Relaxed structures from a DFT study of pyridine adsorbed on GaN(0001), with OH on three in four of the top Ga atoms and H2O on the rest

They can include metastable forms and reference structures, such as a clean host or a free molecule. Learned potentials proposed many of the starting structures, and made any amorphous part.

A slab (C5Ga48H29N49O12), relaxed in r2SCAN+rVV10 with the first 57 atoms held:
143
Lattice="11.0056 0 0 -5.5028 9.5311 0 0 0 33" pbc="T T F"
H 1.828 0.011 5
H -0.904 1.588 5.001
H 1.827 3.166 5.001
H 7.331 3.188 5
H 4.599 4.765 5.001
H 7.33 6.343 5
H 1.828 6.365 5.001
H -0.904 7.942 5.001
H 1.827 9.52 5.001
N 7.339 0.003 6.021
N 4.586 1.588 5.954
N 10.085 1.588 6.021
N 1.836 3.18 6.021
N 7.339 3.174 6.02
N -0.917 4.766 5.954
N 4.582 4.765 6.021
N -3.667 6.357 6.02
N 1.836 6.351 6.021
N -0.921 7.942 6.021
N 4.586 7.942 5.954
N -3.667 9.528 6.02
Ga 3.708 0.068 6.604
Ga 0.917 1.588 6.64
Ga 6.341 1.589 6.604
Ga 3.708 3.109 6.604
Ga -1.795 3.245 6.604
Ga 0.839 4.766 6.604
Ga 6.42 4.765 6.64
Ga -1.795 6.286 6.604
Ga 3.708 6.422 6.604
Ga 0.917 7.942 6.64
Ga 6.342 7.943 6.604
Ga 3.708 9.463 6.603
N 3.668 0 8.56
N 9.171 0 8.56
N 0.917 1.589 8.56
N 6.42 1.589 8.56
N -1.834 3.177 8.56
N 3.668 3.177 8.56
N 0.917 4.766 8.56
N 6.42 4.766 8.56
N -1.834 6.354 8.56
N 3.668 6.354 8.56
N -4.586 7.943 8.56
N 0.917 7.943 8.56
Ga 1.834 0 9.198
Ga 7.337 0 9.198
Ga -0.917 1.589 9.198
Ga 4.586 1.589 9.198
Ga 1.834 3.177 9.198
Ga 7.337 3.177 9.198
Ga -0.917 4.766 9.198
Ga 4.586 4.766 9.198
Ga -3.668 6.354 9.198
Ga 1.834 6.354 9.198
Ga -0.917 7.943 9.198
Ga 4.586 7.943 9.198
N 7.332 0.002 11.142
N -0.913 1.601 11.132
N 4.583 1.588 11.145
N 1.837 3.172 11.143
N 7.328 3.174 11.15
N -0.914 4.772 11.136
N 7.338 6.336 11.144
N 1.832 6.351 11.141
N -0.911 7.948 11.135
N 4.58 7.95 11.139
N -3.672 9.521 11.132
N 4.596 4.771 11.152
Ga 9.17 0.019 11.772
Ga 0.919 1.576 11.776
Ga 6.411 1.584 11.809
Ga -1.837 3.191 11.782
Ga 3.676 3.179 11.785
Ga 0.914 4.761 11.787
Ga 6.426 4.756 11.831
Ga -1.827 6.362 11.787
Ga 3.665 6.36 11.783
Ga 0.919 7.941 11.794
Ga 6.421 7.927 11.771
Ga -1.84 9.527 11.788
N 9.179 0.043 13.712
N 0.93 1.567 13.712
N -1.834 3.206 13.711
N 3.677 3.192 13.736
N 0.92 4.747 13.742
N -1.819 6.373 13.719
N 3.665 6.379 13.733
N 0.926 7.934 13.729
N 6.409 7.911 13.706
N -1.857 9.523 13.724
N 6.395 1.569 13.766
N 6.428 4.745 13.803
Ga 1.841 3.159 14.293
Ga 4.584 7.971 14.277
Ga -0.901 1.634 14.352
Ga 4.552 1.579 14.381
Ga 7.355 3.141 14.417
Ga -0.926 4.785 14.371
Ga 4.583 4.789 14.38
Ga 1.831 6.349 14.382
Ga -3.649 6.358 14.391
Ga -0.913 7.956 14.379
Ga -3.685 9.501 14.37
Ga 1.845 9.515 14.368
O 4.18 1.569 16.208
O -0.667 1.877 16.171
O 1.891 2.828 16.221
O 7.593 2.876 16.224
O 4.335 4.889 16.207
O -0.917 5.083 16.203
O 1.966 6.214 16.212
O -3.52 6.518 16.215
O -0.788 8.246 16.195
O 4.627 8.291 16.2
O -4 9.335 16.197
O 2.115 9.464 16.206
H 7.353 1.954 16.421
H 2.725 2.26 16.384
H 3.483 5.351 16.402
H 3.807 8.807 16.426
H 5.482 8.839 16.355
H 4.185 0.634 16.487
H 9.48 2.18 16.515
H 1.068 2.325 16.454
H 1.16 5.788 16.54
H -2.737 6.004 16.474
H -3.582 8.49 16.455
H 1.438 8.882 16.582
H -0.932 4.24 16.672
H -0.867 7.412 16.673
H 5.131 4.674 17.27
H 5.292 2.439 17.892
N 5.807 4.406 18.155
H 6.415 6.352 18.372
C 5.913 3.114 18.475
C 6.547 5.346 18.745
C 6.79 2.709 19.465
H 6.874 1.659 19.709
C 7.45 5.004 19.735
C 7.571 3.667 20.097
H -2.953 5.772 20.201
H 8.278 3.374 20.863

A slab (C5Ga48H29N49O12), relaxed in r2SCAN+rVV10 with the first 57 atoms held:
143
Lattice="11.0056 0 0 -5.5028 9.5311 0 0 0 33" pbc="T T F"
H 1.828 0.011 5
H -0.904 1.588 5.001
H 1.827 3.166 5.001
H 7.331 3.188 5
H 4.599 4.765 5.001
H 7.33 6.343 5
H 1.828 6.365 5.001
H -0.904 7.942 5.001
H 1.827 9.52 5.001
N 7.339 0.003 6.021
N 4.586 1.588 5.954
N 10.085 1.588 6.021
N 1.836 3.18 6.021
N 7.339 3.174 6.02
N -0.917 4.766 5.954
N 4.582 4.765 6.021
N -3.667 6.357 6.02
N 1.836 6.351 6.021
N -0.921 7.942 6.021
N 4.586 7.942 5.954
N -3.667 9.528 6.02
Ga 3.708 0.068 6.604
Ga 0.917 1.588 6.64
Ga 6.341 1.589 6.604
Ga 3.708 3.109 6.604
Ga -1.795 3.245 6.604
Ga 0.839 4.766 6.604
Ga 6.42 4.765 6.64
Ga -1.795 6.286 6.604
Ga 3.708 6.422 6.604
Ga 0.917 7.942 6.64
Ga 6.342 7.943 6.604
Ga 3.708 9.463 6.603
N 3.668 0 8.56
N 9.171 0 8.56
N 0.917 1.589 8.56
N 6.42 1.589 8.56
N -1.834 3.177 8.56
N 3.668 3.177 8.56
N 0.917 4.766 8.56
N 6.42 4.766 8.56
N -1.834 6.354 8.56
N 3.668 6.354 8.56
N -4.586 7.943 8.56
N 0.917 7.943 8.56
Ga 1.834 0 9.198
Ga 7.337 0 9.198
Ga -0.917 1.589 9.198
Ga 4.586 1.589 9.198
Ga 1.834 3.177 9.198
Ga 7.337 3.177 9.198
Ga -0.917 4.766 9.198
Ga 4.586 4.766 9.198
Ga -3.668 6.354 9.198
Ga 1.834 6.354 9.198
Ga -0.917 7.943 9.198
Ga 4.586 7.943 9.198
N 7.332 0.002 11.141
N -0.913 1.603 11.133
N 4.584 1.587 11.146
N 1.837 3.171 11.142
N -0.913 4.771 11.137
N 7.34 6.337 11.144
N 1.832 6.35 11.141
N -0.91 7.949 11.135
N 4.58 7.949 11.139
N -3.672 9.524 11.132
N 7.326 3.175 11.151
N 4.596 4.772 11.15
Ga 9.17 0.021 11.769
Ga 0.918 1.577 11.78
Ga 6.412 1.584 11.811
Ga -1.84 3.191 11.785
Ga 3.676 3.179 11.784
Ga 0.916 4.759 11.787
Ga 6.424 4.758 11.829
Ga -1.824 6.362 11.784
Ga 3.665 6.359 11.783
Ga 0.92 7.941 11.794
Ga 6.421 7.93 11.768
Ga -1.841 9.528 11.79
N 9.181 0.045 13.707
N 0.926 1.57 13.717
N -1.843 3.207 13.717
N 3.678 3.191 13.73
N 0.923 4.744 13.742
N -1.811 6.373 13.716
N 3.666 6.377 13.735
N 0.928 7.934 13.728
N 6.41 7.915 13.702
N -1.859 9.522 13.727
N 6.398 1.569 13.771
N 6.426 4.752 13.802
Ga 1.844 3.157 14.3
Ga 4.584 7.972 14.268
Ga -0.904 1.635 14.357
Ga 4.553 1.58 14.38
Ga 7.348 3.147 14.42
Ga -0.924 4.784 14.368
Ga 4.585 4.784 14.382
Ga 1.83 6.35 14.382
Ga -3.642 6.365 14.378
Ga -0.91 7.958 14.382
Ga -3.688 9.504 14.376
Ga 1.849 9.514 14.369
O 4.196 1.603 16.202
O -0.706 1.885 16.176
O 1.948 2.818 16.22
O 7.54 2.926 16.243
O 4.305 4.844 16.212
O -0.908 5.051 16.207
O 1.957 6.184 16.214
O -3.483 6.555 16.195
O -0.757 8.254 16.195
O 4.602 8.298 16.192
O -4.025 9.346 16.199
O 2.144 9.422 16.2
H 5.452 8.852 16.35
H 2.827 2.276 16.368
H 3.422 5.271 16.364
H 3.763 8.812 16.387
H 4.219 0.685 16.523
H 7.156 2.073 16.492
H 9.422 2.138 16.511
H 1.166 2.281 16.48
H 1.14 5.764 16.526
H -2.693 6.051 16.451
H -3.607 8.503 16.467
H -0.868 4.186 16.636
H 1.454 8.856 16.578
H -0.852 7.431 16.687
H 5.078 5.148 17.262
H 7.159 4.143 17.862
N 5.667 5.519 18.183
C 6.853 4.984 18.481
H 4.245 6.97 18.462
C 5.201 6.6 18.81
C 7.63 5.535 19.485
H -2.413 5.099 19.714
C 5.935 7.205 19.812
C -3.837 6.662 20.152
H 5.553 8.09 20.3
H -3.234 7.122 20.925

A slab (C5Ga48H29N49O12), relaxed in r2SCAN+rVV10 with the first 57 atoms held:
143
Lattice="11.0056 0 0 -5.5028 9.5311 0 0 0 33" pbc="T T F"
H 1.828 0.011 5
H -0.904 1.588 5.001
H 1.827 3.166 5.001
H 7.331 3.188 5
H 4.599 4.765 5.001
H 7.33 6.343 5
H 1.828 6.365 5.001
H -0.904 7.942 5.001
H 1.827 9.52 5.001
N 7.339 0.003 6.021
N 4.586 1.588 5.954
N 10.085 1.588 6.021
N 1.836 3.18 6.021
N 7.339 3.174 6.02
N -0.917 4.766 5.954
N 4.582 4.765 6.021
N -3.667 6.357 6.02
N 1.836 6.351 6.021
N -0.921 7.942 6.021
N 4.586 7.942 5.954
N -3.667 9.528 6.02
Ga 3.708 0.068 6.604
Ga 0.917 1.588 6.64
Ga 6.341 1.589 6.604
Ga 3.708 3.109 6.604
Ga -1.795 3.245 6.604
Ga 0.839 4.766 6.604
Ga 6.42 4.765 6.64
Ga -1.795 6.286 6.604
Ga 3.708 6.422 6.604
Ga 0.917 7.942 6.64
Ga 6.342 7.943 6.604
Ga 3.708 9.463 6.603
N 3.668 0 8.56
N 9.171 0 8.56
N 0.917 1.589 8.56
N 6.42 1.589 8.56
N -1.834 3.177 8.56
N 3.668 3.177 8.56
N 0.917 4.766 8.56
N 6.42 4.766 8.56
N -1.834 6.354 8.56
N 3.668 6.354 8.56
N -4.586 7.943 8.56
N 0.917 7.943 8.56
Ga 1.834 0 9.198
Ga 7.337 0 9.198
Ga -0.917 1.589 9.198
Ga 4.586 1.589 9.198
Ga 1.834 3.177 9.198
Ga 7.337 3.177 9.198
Ga -0.917 4.766 9.198
Ga 4.586 4.766 9.198
Ga -3.668 6.354 9.198
Ga 1.834 6.354 9.198
Ga -0.917 7.943 9.198
Ga 4.586 7.943 9.198
N 1.839 0 11.14
N -0.908 1.601 11.132
N 1.834 3.174 11.136
N 7.335 3.163 11.145
N -0.917 4.774 11.138
N 4.587 4.77 11.135
N 7.337 6.342 11.134
N 1.826 6.361 11.137
N -0.92 7.945 11.149
N 4.59 7.954 11.139
N 1.827 9.527 11.149
N 4.591 1.585 11.158
Ga 9.171 0.022 11.767
Ga 0.922 1.586 11.792
Ga 6.422 1.579 11.826
Ga -1.83 3.189 11.786
Ga 3.667 3.178 11.777
Ga 0.915 4.765 11.784
Ga 6.425 4.753 11.781
Ga -1.838 6.355 11.802
Ga 3.662 6.365 11.755
Ga -4.573 7.935 11.771
Ga 0.907 7.941 11.814
Ga -1.836 9.529 11.811
N 9.188 0.039 13.704
N 0.929 1.585 13.729
N -1.828 3.197 13.717
N 3.671 3.197 13.721
N 6.413 4.739 13.715
N 0.922 4.764 13.718
N -1.858 6.353 13.743
N 3.668 6.38 13.699
N -4.572 7.927 13.713
N 3.657 0.005 13.767
N 6.429 1.562 13.806
N 0.902 7.931 13.762
Ga 4.597 7.967 14.237
Ga 4.586 4.78 14.275
Ga -0.903 1.633 14.358
Ga 4.577 1.602 14.38
Ga 1.835 3.182 14.367
Ga 7.354 3.18 14.397
Ga -0.915 4.78 14.384
Ga 1.834 6.339 14.368
Ga 7.321 6.335 14.386
Ga -0.944 7.938 14.422
Ga -3.681 9.53 14.388
Ga 1.866 9.495 14.402
O 4.341 1.742 16.207
O -0.89 1.924 16.19
O 2.045 3.143 16.197
O 7.47 3.33 16.22
O -0.777 5.006 16.204
O 4.604 5.096 16.194
O 6.955 6.19 16.206
O 2.129 6.268 16.201
O -1.093 7.918 16.248
O 4.635 8.169 16.171
O 2.238 9.175 16.201
O -4.08 9.427 16.213
H 3.506 2.242 16.393
H 3.769 5.6 16.41
H 5.458 5.644 16.354
H 1.835 8.323 16.441
H 3.787 8.699 16.369
H 5.507 8.655 16.368
H 8.226 2.796 16.51
H 7.411 5.38 16.499
H -1.109 6.985 16.521
H -0.342 1.273 16.644
H 1.261 2.739 16.588
H -0.857 4.144 16.631
H 1.472 5.659 16.571
H -3.386 8.916 16.656
H 5.114 1.524 17.248
H -0.1 8.822 17.919
N 5.805 1.288 18.152
H 6.288 3.271 18.353
C 5.978 0.01 18.499
C 6.478 2.279 18.741
C 1.364 9.206 19.505
C 7.384 2.009 19.748
H 1.507 8.168 19.77
C 7.581 0.688 20.131
H 7.932 2.819 20.21
H 8.295 0.449 20.91

A slab (C5Ga48H29N49O12), relaxed in r2SCAN+rVV10 with the first 57 atoms held:
143
Lattice="11.0056 0 0 -5.5028 9.5311 0 0 0 33" pbc="T T F"
H 1.828 0.011 5
H -0.904 1.588 5.001
H 1.827 3.166 5.001
H 7.331 3.188 5
H 4.599 4.765 5.001
H 7.33 6.343 5
H 1.828 6.365 5.001
H -0.904 7.942 5.001
H 1.827 9.52 5.001
N 7.339 0.003 6.021
N 4.586 1.588 5.954
N 10.085 1.588 6.021
N 1.836 3.18 6.021
N 7.339 3.174 6.02
N -0.917 4.766 5.954
N 4.582 4.765 6.021
N -3.667 6.357 6.02
N 1.836 6.351 6.021
N -0.921 7.942 6.021
N 4.586 7.942 5.954
N -3.667 9.528 6.02
Ga 3.708 0.068 6.604
Ga 0.917 1.588 6.64
Ga 6.341 1.589 6.604
Ga 3.708 3.109 6.604
Ga -1.795 3.245 6.604
Ga 0.839 4.766 6.604
Ga 6.42 4.765 6.64
Ga -1.795 6.286 6.604
Ga 3.708 6.422 6.604
Ga 0.917 7.942 6.64
Ga 6.342 7.943 6.604
Ga 3.708 9.463 6.603
N 3.668 0 8.56
N 9.171 0 8.56
N 0.917 1.589 8.56
N 6.42 1.589 8.56
N -1.834 3.177 8.56
N 3.668 3.177 8.56
N 0.917 4.766 8.56
N 6.42 4.766 8.56
N -1.834 6.354 8.56
N 3.668 6.354 8.56
N -4.586 7.943 8.56
N 0.917 7.943 8.56
Ga 1.834 0 9.198
Ga 7.337 0 9.198
Ga -0.917 1.589 9.198
Ga 4.586 1.589 9.198
Ga 1.834 3.177 9.198
Ga 7.337 3.177 9.198
Ga -0.917 4.766 9.198
Ga 4.586 4.766 9.198
Ga -3.668 6.354 9.198
Ga 1.834 6.354 9.198
Ga -0.917 7.943 9.198
Ga 4.586 7.943 9.198
N -0.911 1.6 11.131
N 1.836 3.173 11.143
N 7.337 3.163 11.145
N -0.917 4.776 11.14
N 4.587 4.769 11.143
N 7.337 6.34 11.133
N 1.829 6.357 11.14
N -0.913 7.94 11.143
N 4.584 7.955 11.136
N -3.665 9.525 11.129
N 7.325 0.001 11.154
N 4.592 1.591 11.158
Ga 9.168 0.022 11.771
Ga 0.919 1.575 11.777
Ga 6.42 1.589 11.838
Ga -1.83 3.19 11.79
Ga 3.67 3.178 11.786
Ga 0.913 4.765 11.785
Ga 6.428 4.751 11.786
Ga -1.839 6.357 11.802
Ga 3.665 6.368 11.763
Ga -4.579 7.932 11.765
Ga 0.914 7.939 11.814
Ga -1.834 9.527 11.789
N 9.179 0.041 13.707
N 0.934 1.565 13.709
N -1.821 3.201 13.717
N 6.419 4.732 13.72
N 0.922 4.758 13.73
N -1.857 6.36 13.746
N 3.676 6.387 13.709
N 6.423 7.922 13.697
N -1.842 9.524 13.72
N 6.416 1.583 13.826
N 3.666 3.198 13.753
N 0.917 7.923 13.765
Ga 1.82 3.166 14.304
Ga 4.596 4.789 14.281
Ga 4.597 7.981 14.261
Ga -0.897 1.625 14.36
Ga 4.553 1.578 14.397
Ga 7.373 3.179 14.435
Ga -0.915 4.782 14.399
Ga 1.848 6.338 14.386
Ga 7.314 6.34 14.38
Ga -0.934 7.943 14.397
Ga -3.668 9.508 14.371
Ga 1.857 9.507 14.403
O 4.117 1.623 16.19
O -0.655 1.81 16.177
O 1.828 2.872 16.225
O 7.776 3.451 16.204
O -0.669 5.067 16.197
O 4.581 5.077 16.203
O 2.177 6.087 16.188
O 6.96 6.226 16.199
O -0.992 8.162 16.219
O 4.657 8.222 16.185
O 2.235 9.326 16.199
O -3.981 9.357 16.192
H 2.629 2.271 16.397
H 0.965 2.403 16.433
H 3.697 5.537 16.401
H 5.39 5.66 16.386
H 3.827 8.736 16.416
H 5.515 8.739 16.378
H 9.582 2.293 16.519
H 7.364 5.382 16.478
H 4.215 0.738 16.576
H 1.433 5.612 16.59
H -0.927 7.287 16.631
H -3.357 8.717 16.565
H -1.369 4.613 16.683
H 1.534 8.843 16.656
H 7.184 3.089 16.919
N 6.408 2.404 18.324
H 4.682 3.52 18.282
H 8.036 1.154 18.453
C 5.167 2.664 18.739
C 7.037 1.342 18.832
C 4.507 1.881 19.676
C 6.453 0.495 19.763
H 3.497 2.129 19.976
H 1.498 9.169 20.137
C 5.162 0.771 20.192
H 4.671 0.128 20.913
